Relaxed structures from a DFT study of interstitial Mg at the Lomer edge dislocation in Si (Fd-3m)

They can include metastable forms and reference structures, such as a clean host or a free molecule. Learned potentials proposed many of the starting structures, and made any amorphous part.

The defect in the dipole's cell (MgSi560, charge +2), relaxed in r2SCAN:
561
Lattice="19.118 -19.3038 -1.9265 19.1181 19.3038 1.9234 0 0 15.3992" pbc="T T T"
Si 19.215 -17.244 0.008
Si 21.23 -15.861 -0.001
Si 17.431 -15.809 0.009
Si 15.894 -11.671 0.001
Si 19.631 -11.73 0
Si 23.469 -11.732 -0.002
Si 12.125 -11.549 0
Si 25.45 -10.371 -0.002
Si 10.191 -10.288 -0.001
Si 14.048 -10.287 -0.001
Si 17.785 -10.313 -0.001
Si 21.555 -10.34 -0.002
Si 8.276 -6.472 -0.001
Si 12.115 -6.47 -0.001
Si 15.824 -6.307 -0.001
Si 19.526 -6.193 -0.002
Si 23.388 -6.169 -0.002
Si 31.262 -6.052 -0.001
Si 27.33 -6.05 0
Si 10.194 -5.236 -0.001
Si 6.494 -5.023 0
Si 13.897 -5.021 -0.001
Si 17.575 -4.813 -0.002
Si 21.389 -4.805 -0.002
Si 33.33 -4.765 0.023
Si 25.277 -4.742 0
Si 29.294 -4.596 0.015
Si 9.006 -1.245 -0.001
Si 11.387 -1.245 -0.001
Si 5.421 -0.766 0.002
Si 14.975 -0.765 -0.002
Si 1.558 -0.711 0.008
Si 18.844 -0.71 -0.001
Si 22.712 -0.668 -0.001
Si 35.935 -0.661 0.019
Si 26.646 -0.544 0.005
Si 31.853 -0.56 0.06
Si 34.154 0.869 0.103
Si 18.86 -18.593 1.927
Si 17.591 -14.463 1.937
Si 21.401 -14.491 1.925
Si 19.544 -13.094 1.927
Si 23.402 -13.134 1.923
Si 15.826 -12.984 1.925
Si 10.194 -9.008 1.923
Si 14.049 -9.004 1.924
Si 17.782 -8.978 1.924
Si 21.55 -8.951 1.922
Si 25.443 -8.938 1.924
Si 29.307 -8.933 1.923
Si 8.261 -7.745 1.924
Si 12.125 -7.743 1.924
Si 15.893 -7.618 1.923
Si 19.626 -7.558 1.923
Si 23.468 -7.568 1.923
Si 27.37 -7.492 1.927
Si 10.194 -3.992 1.924
Si 6.587 -3.723 1.925
Si 13.805 -3.721 1.924
Si 17.385 -3.458 1.923
Si 21.209 -3.436 1.923
Si 25.15 -3.345 1.924
Si 33.462 -3.35 1.931
Si 29.281 -3.126 1.933
Si 8.507 -2.476 1.924
Si 11.883 -2.477 1.924
Si 4.992 -2.098 1.926
Si 15.4 -2.096 1.923
Si 19.194 -2.052 1.923
Si 23.047 -2.019 1.924
Si 35.568 -2.03 1.934
Si 27.04 -1.895 1.927
Si 7.945 1.895 1.925
Si 12.449 1.894 1.924
Si 3.949 2.023 1.927
Si 16.449 2.021 1.923
Si 20.304 2.054 1.924
Si 24.098 2.101 1.925
Si 27.614 2.487 1.928
Si 30.997 2.481 1.935
Si 10.197 3.11 1.924
Si 6.052 3.345 1.925
Si 14.343 3.341 1.924
Si 18.288 3.437 1.924
Si 22.112 3.462 1.924
Si 25.691 3.728 1.924
Si 32.904 3.746 1.927
Si 29.307 3.998 1.924
Si 8.257 7.481 1.924
Si 12.13 7.479 1.924
Si 16.037 7.566 1.924
Si 19.88 7.561 1.924
Si 23.612 7.624 1.923
Si 27.381 7.748 1.923
Si 10.193 8.922 1.925
Si 14.056 8.929 1.925
Si 17.955 8.952 1.925
Si 21.723 8.983 1.924
Si 25.456 9.01 1.923
Si 23.687 12.989 1.924
Si 16.114 13.123 1.924
Si 19.992 13.094 1.929
Si 18.123 14.474 1.946
Si 21.936 14.484 1.927
Si 31.542 -1.938 1.963
Si 34.548 2.176 2.02
Si 19.208 -17.245 3.848
Si 21.225 -15.864 3.848
Si 17.4 -15.837 3.848
Si 15.893 -11.671 3.849
Si 19.634 -11.726 3.848
Si 23.47 -11.732 3.847
Si 12.123 -11.545 3.848
Si 25.449 -10.372 3.848
Si 10.189 -10.285 3.849
Si 14.048 -10.286 3.848
Si 17.784 -10.313 3.848
Si 21.557 -10.338 3.847
Si 8.274 -6.472 3.849
Si 12.114 -6.469 3.849
Si 15.824 -6.307 3.848
Si 19.527 -6.192 3.848
Si 23.391 -6.167 3.848
Si 27.339 -6.042 3.85
Si 31.269 -6.041 3.849
Si 10.194 -5.236 3.849
Si 6.492 -5.023 3.849
Si 13.897 -5.021 3.849
Si 17.576 -4.813 3.848
Si 21.391 -4.805 3.848
Si 25.281 -4.741 3.849
Si 9.005 -1.245 3.849
Si 11.386 -1.245 3.849
Si 14.975 -0.765 3.848
Si 18.845 -0.71 3.848
Si 22.715 -0.667 3.848
Si 7.551 0.545 3.849
Si 12.842 0.545 3.849
Si 16.782 0.669 3.848
Si 20.652 0.712 3.848
Si 24.52 0.767 3.849
Si 28.109 1.245 3.848
Si 10.195 4.57 3.849
Si 6.173 4.741 3.85
Si 14.218 4.738 3.849
Si 18.11 4.806 3.849
Si 21.925 4.817 3.849
Si 25.604 5.027 3.849
Si 29.31 5.243 3.85
Si 8.235 6.034 3.849
Si 12.157 6.032 3.849
Si 16.109 6.165 3.849
Si 19.973 6.195 3.849
Si 23.675 6.313 3.849
Si 27.387 6.475 3.848
Si 31.226 6.483 3.85
Si 17.958 10.342 3.849
Si 21.728 10.316 3.85
Si 25.459 10.293 3.848
Si 14.057 10.363 3.849
Si 23.615 11.679 3.849
Si 33.335 -4.751 3.854
Si 29.302 -4.585 3.855
Si 5.418 -0.766 3.85
Si 1.55 -0.709 3.853
Si 35.913 -0.664 3.852
Si 26.653 -0.543 3.85
Si 31.948 -0.543 3.856
Si 3.612 0.669 3.851
Si 34.095 0.754 3.869
Si 30.49 1.243 3.852
Si 33.012 5.04 3.856
Si 16.038 11.726 3.853
Si 19.883 11.733 3.854
Si 12.127 11.81 3.855
Si 22.126 15.841 3.85
Si 18.301 15.868 3.853
Si 20.318 17.25 3.853
Si 18.859 -18.593 5.769
Si 17.591 -14.463 5.759
Si 21.401 -14.492 5.77
Si 19.544 -13.094 5.769
Si 23.401 -13.134 5.772
Si 15.826 -12.985 5.772
Si 10.193 -9.008 5.774
Si 14.049 -9.004 5.773
Si 17.782 -8.978 5.773
Si 21.55 -8.95 5.772
Si 25.444 -8.937 5.772
Si 29.309 -8.931 5.772
Si 8.261 -7.745 5.774
Si 12.124 -7.743 5.774
Si 15.893 -7.618 5.773
Si 19.626 -7.558 5.773
Si 23.468 -7.568 5.772
Si 27.371 -7.49 5.772
Si 10.194 -3.992 5.774
Si 6.586 -3.723 5.774
Si 13.805 -3.721 5.773
Si 17.386 -3.458 5.773
Si 21.21 -3.436 5.772
Si 25.154 -3.343 5.772
Si 33.462 -3.344 5.772
Si 29.298 -3.114 5.772
Si 8.506 -2.476 5.774
Si 11.883 -2.477 5.774
Si 4.991 -2.098 5.774
Si 15.4 -2.096 5.773
Si 19.194 -2.052 5.773
Si 23.049 -2.02 5.772
Si 35.571 -2.028 5.771
Si 27.047 -1.895 5.772
Si 31.559 -1.907 5.772
Si 7.944 1.895 5.774
Si 12.449 1.894 5.774
Si 3.945 2.023 5.774
Si 16.449 2.021 5.773
Si 20.304 2.054 5.773
Si 24.098 2.1 5.773
Si 34.525 2.112 5.772
Si 27.617 2.482 5.771
Si 30.997 2.479 5.772
Si 10.197 3.109 5.774
Si 6.05 3.344 5.774
Si 14.343 3.341 5.774
Si 18.288 3.437 5.773
Si 22.112 3.462 5.773
Si 25.694 3.725 5.772
Si 32.918 3.725 5.772
Si 29.308 3.994 5.772
Si 8.257 7.481 5.774
Si 12.13 7.48 5.774
Si 16.037 7.567 5.774
Si 19.879 7.562 5.773
Si 23.612 7.624 5.773
Si 27.38 7.749 5.773
Si 10.194 8.922 5.775
Si 14.057 8.93 5.775
Si 17.954 8.953 5.775
Si 21.722 8.983 5.775
Si 25.455 9.01 5.773
Si 23.684 12.992 5.773
Si 16.113 13.132 5.775
Si 19.98 13.108 5.773
Si 18.113 14.493 5.776
Si 21.932 14.486 5.774
Si 19.215 -17.245 7.688
Si 21.23 -15.861 7.696
Si 17.43 -15.809 7.686
Si 15.894 -11.671 7.696
Si 19.631 -11.73 7.695
Si 23.469 -11.732 7.696
Si 12.125 -11.549 7.697
Si 25.449 -10.372 7.696
Si 10.191 -10.288 7.699
Si 14.048 -10.287 7.698
Si 17.785 -10.313 7.697
Si 21.555 -10.341 7.696
Si 8.274 -6.471 7.699
Si 12.115 -6.469 7.698
Si 15.825 -6.307 7.698
Si 19.527 -6.192 7.697
Si 23.391 -6.167 7.697
Si 27.339 -6.042 7.694
Si 31.269 -6.041 7.695
Si 10.194 -5.236 7.699
Si 6.492 -5.023 7.699
Si 13.897 -5.021 7.698
Si 17.576 -4.813 7.698
Si 21.391 -4.805 7.697
Si 33.335 -4.751 7.69
Si 25.282 -4.741 7.695
Si 29.302 -4.585 7.689
Si 9.005 -1.245 7.698
Si 11.386 -1.245 7.699
Si 5.418 -0.766 7.698
Si 14.975 -0.765 7.698
Si 1.55 -0.709 7.696
Si 18.845 -0.71 7.698
Si 22.715 -0.667 7.697
Si 35.913 -0.664 7.691
Si 26.653 -0.544 7.694
Si 31.948 -0.543 7.687
Si 7.551 0.545 7.698
Si 12.842 0.545 7.698
Si 3.612 0.669 7.698
Si 16.782 0.669 7.698
Si 20.652 0.712 7.697
Si 24.52 0.767 7.697
Si 34.095 0.754 7.674
Si 28.109 1.245 7.695
Si 30.489 1.243 7.693
Si 10.195 4.57 7.698
Si 6.173 4.741 7.698
Si 14.218 4.738 7.699
Si 18.11 4.806 7.698
Si 21.925 4.817 7.698
Si 25.604 5.027 7.695
Si 33.012 5.039 7.687
Si 29.31 5.243 7.694
Si 8.235 6.034 7.698
Si 12.157 6.032 7.699
Si 16.109 6.165 7.699
Si 19.973 6.195 7.698
Si 23.676 6.312 7.697
Si 27.388 6.474 7.697
Si 31.226 6.483 7.694
Si 17.957 10.345 7.699
Si 21.724 10.321 7.698
Si 25.458 10.294 7.698
Si 14.057 10.365 7.699
Si 16.037 11.728 7.699
Si 19.878 11.741 7.698
Si 23.614 11.68 7.698
Si 12.129 11.813 7.699
Si 22.124 15.842 7.698
Si 18.298 15.867 7.698
Si 20.315 17.248 7.698
Si 34.547 2.175 9.523
Si 18.88 -18.577 9.622
Si 17.588 -14.462 9.617
Si 21.402 -14.49 9.62
Si 19.545 -13.094 9.621
Si 23.402 -13.132 9.621
Si 15.828 -12.98 9.623
Si 10.194 -9.009 9.623
Si 14.049 -9.004 9.622
Si 17.782 -8.979 9.622
Si 21.549 -8.952 9.621
Si 25.443 -8.938 9.621
Si 29.307 -8.933 9.621
Si 8.262 -7.746 9.623
Si 12.125 -7.743 9.623
Si 15.893 -7.618 9.623
Si 19.626 -7.558 9.622
Si 23.467 -7.569 9.621
Si 27.37 -7.492 9.617
Si 10.195 -3.991 9.623
Si 6.587 -3.723 9.623
Si 13.805 -3.721 9.623
Si 17.385 -3.458 9.622
Si 21.209 -3.436 9.622
Si 25.15 -3.345 9.62
Si 33.462 -3.35 9.613
Si 29.281 -3.126 9.611
Si 8.507 -2.476 9.623
Si 11.883 -2.477 9.623
Si 4.992 -2.098 9.623
Si 15.4 -2.096 9.623
Si 19.194 -2.052 9.622
Si 23.047 -2.02 9.621
Si 35.568 -2.03 9.609
Si 27.04 -1.895 9.617
Si 31.543 -1.938 9.581
Si 7.945 1.895 9.623
Si 12.449 1.894 9.623
Si 3.948 2.023 9.621
Si 16.449 2.021 9.623
Si 20.304 2.054 9.622
Si 24.098 2.101 9.62
Si 27.615 2.487 9.615
Si 30.997 2.481 9.609
Si 10.197 3.11 9.623
Si 6.052 3.344 9.623
Si 14.343 3.341 9.623
Si 18.288 3.437 9.623
Si 22.112 3.462 9.622
Si 25.691 3.728 9.621
Si 32.904 3.746 9.616
Si 29.307 3.998 9.62
Si 8.257 7.481 9.623
Si 12.13 7.479 9.623
Si 16.037 7.567 9.623
Si 19.879 7.561 9.623
Si 23.613 7.624 9.621
Si 27.381 7.748 9.622
Si 10.194 8.922 9.622
Si 14.057 8.93 9.622
Si 17.955 8.953 9.622
Si 21.723 8.983 9.62
Si 25.456 9.01 9.622
Si 23.684 12.992 9.622
Si 16.113 13.132 9.622
Si 19.98 13.108 9.623
Si 18.113 14.493 9.621
Si 21.932 14.486 9.622
Si 34.153 0.867 11.44
Si 19.221 -17.24 11.548
Si 21.235 -15.857 11.547
Si 17.432 -15.812 11.547
Si 15.894 -11.669 11.548
Si 19.632 -11.73 11.547
Si 23.469 -11.732 11.547
Si 12.125 -11.549 11.548
Si 25.45 -10.371 11.546
Si 10.191 -10.288 11.548
Si 14.048 -10.286 11.548
Si 17.785 -10.312 11.548
Si 21.556 -10.34 11.547
Si 8.276 -6.473 11.548
Si 12.115 -6.47 11.548
Si 15.824 -6.307 11.548
Si 19.526 -6.193 11.547
Si 23.387 -6.169 11.546
Si 31.262 -6.052 11.545
Si 27.33 -6.05 11.544
Si 10.194 -5.237 11.548
Si 6.494 -5.023 11.548
Si 13.897 -5.021 11.548
Si 17.575 -4.813 11.547
Si 21.389 -4.806 11.546
Si 33.33 -4.765 11.521
Si 25.277 -4.742 11.544
Si 29.294 -4.595 11.529
Si 9.006 -1.244 11.548
Si 11.387 -1.245 11.548
Si 5.421 -0.766 11.547
Si 14.975 -0.764 11.548
Si 1.558 -0.711 11.54
Si 18.844 -0.71 11.547
Si 22.712 -0.668 11.546
Si 35.934 -0.662 11.524
Si 31.856 -0.559 11.483
Si 26.647 -0.544 11.54
Si 7.553 0.547 11.548
Si 12.842 0.545 11.548
Si 3.618 0.672 11.547
Si 16.782 0.669 11.547
Si 20.651 0.712 11.547
Si 24.516 0.77 11.546
Si 28.091 1.254 11.543
Si 30.47 1.274 11.543
Si 10.195 4.57 11.548
Si 6.173 4.741 11.548
Si 14.218 4.738 11.548
Si 18.111 4.806 11.548
Si 21.926 4.817 11.547
Si 25.604 5.028 11.546
Si 33.017 5.041 11.543
Si 29.311 5.242 11.546
Si 8.235 6.034 11.548
Si 12.157 6.032 11.548
Si 16.109 6.165 11.548
Si 19.974 6.195 11.548
Si 23.676 6.313 11.546
Si 27.388 6.474 11.547
Si 31.227 6.482 11.546
Si 17.958 10.342 11.548
Si 21.729 10.315 11.545
Si 25.459 10.293 11.547
Si 14.057 10.363 11.548
Si 16.038 11.726 11.544
Si 19.883 11.733 11.542
Si 23.615 11.679 11.546
Si 12.127 11.81 11.543
Si 22.126 15.841 11.546
Si 18.301 15.868 11.544
Si 20.318 17.25 11.542
Si 18.123 14.473 13.45
Si 18.88 -18.577 13.474
Si 17.588 -14.462 13.477
Si 21.402 -14.49 13.474
Si 19.545 -13.093 13.473
Si 23.403 -13.132 13.472
Si 15.828 -12.98 13.473
Si 10.194 -9.009 13.473
Si 14.049 -9.004 13.473
Si 17.782 -8.979 13.473
Si 21.549 -8.952 13.472
Si 25.443 -8.938 13.472
Si 29.306 -8.935 13.472
Si 8.262 -7.746 13.473
Si 12.125 -7.743 13.473
Si 15.893 -7.618 13.473
Si 19.626 -7.558 13.472
Si 23.467 -7.568 13.472
Si 27.37 -7.492 13.472
Si 10.197 -3.992 13.473
Si 6.593 -3.726 13.473
Si 13.805 -3.721 13.473
Si 17.384 -3.459 13.472
Si 21.205 -3.438 13.472
Si 25.136 -3.351 13.471
Si 33.436 -3.41 13.472
Si 29.206 -3.167 13.472
Si 8.51 -2.476 13.473
Si 11.884 -2.477 13.473
Si 5.003 -2.096 13.474
Si 15.399 -2.096 13.472
Si 19.192 -2.051 13.472
Si 35.72 -2.099 13.471
Si 23.041 -2.018 13.472
Si 31.455 -1.964 13.471
Si 27.012 -1.886 13.472
Mg 33.694 -0.599 13.473
Si 7.945 1.895 13.473
Si 12.45 1.894 13.473
Si 3.949 2.023 13.474
Si 16.449 2.021 13.473
Si 20.305 2.054 13.472
Si 24.099 2.101 13.472
Si 34.541 2.167 13.47
Si 27.612 2.488 13.471
Si 30.998 2.479 13.472
Si 10.197 3.11 13.473
Si 6.053 3.345 13.473
Si 14.343 3.341 13.473
Si 18.288 3.437 13.473
Si 22.112 3.462 13.473
Si 25.689 3.73 13.472
Si 32.904 3.746 13.471
Si 29.306 3.997 13.472
Si 8.257 7.48 13.473
Si 12.13 7.479 13.473
Si 16.037 7.566 13.473
Si 19.88 7.561 13.473
Si 23.612 7.624 13.472
Si 27.38 7.749 13.472
Si 10.193 8.922 13.472
Si 14.056 8.928 13.472
Si 17.955 8.952 13.472
Si 21.723 8.983 13.472
Si 25.455 9.01 13.472
Si 23.688 12.989 13.471
Si 16.114 13.123 13.473
Si 19.992 13.094 13.467
Si 21.936 14.484 13.469
Si 7.553 0.547 15.399
Si 12.842 0.545 15.398
Si 3.618 0.672 15.401
Si 16.782 0.669 15.398
Si 20.651 0.712 15.398
Si 24.516 0.77 15.399
Si 28.091 1.254 15.399
Si 30.469 1.275 15.401
Si 10.195 4.57 15.398
Si 6.173 4.741 15.399
Si 14.218 4.738 15.398
Si 18.111 4.806 15.398
Si 21.926 4.817 15.398
Si 25.604 5.028 15.398
Si 33.017 5.041 15.4
Si 29.311 5.242 15.398
Si 8.235 6.034 15.398
Si 12.157 6.032 15.398
Si 16.109 6.165 15.398
Si 19.974 6.195 15.398
Si 23.676 6.313 15.397
Si 27.388 6.474 15.396
Si 31.228 6.482 15.397
Si 17.959 10.341 15.398
Si 21.727 10.316 15.397
Si 25.458 10.293 15.397
Si 14.056 10.361 15.398
Si 16.037 11.722 15.398
Si 19.881 11.735 15.398
Si 23.614 11.68 15.397
Si 12.127 11.808 15.398
Si 18.41 15.788 15.398
Si 22.146 15.832 15.398
Si 20.355 17.259 15.397
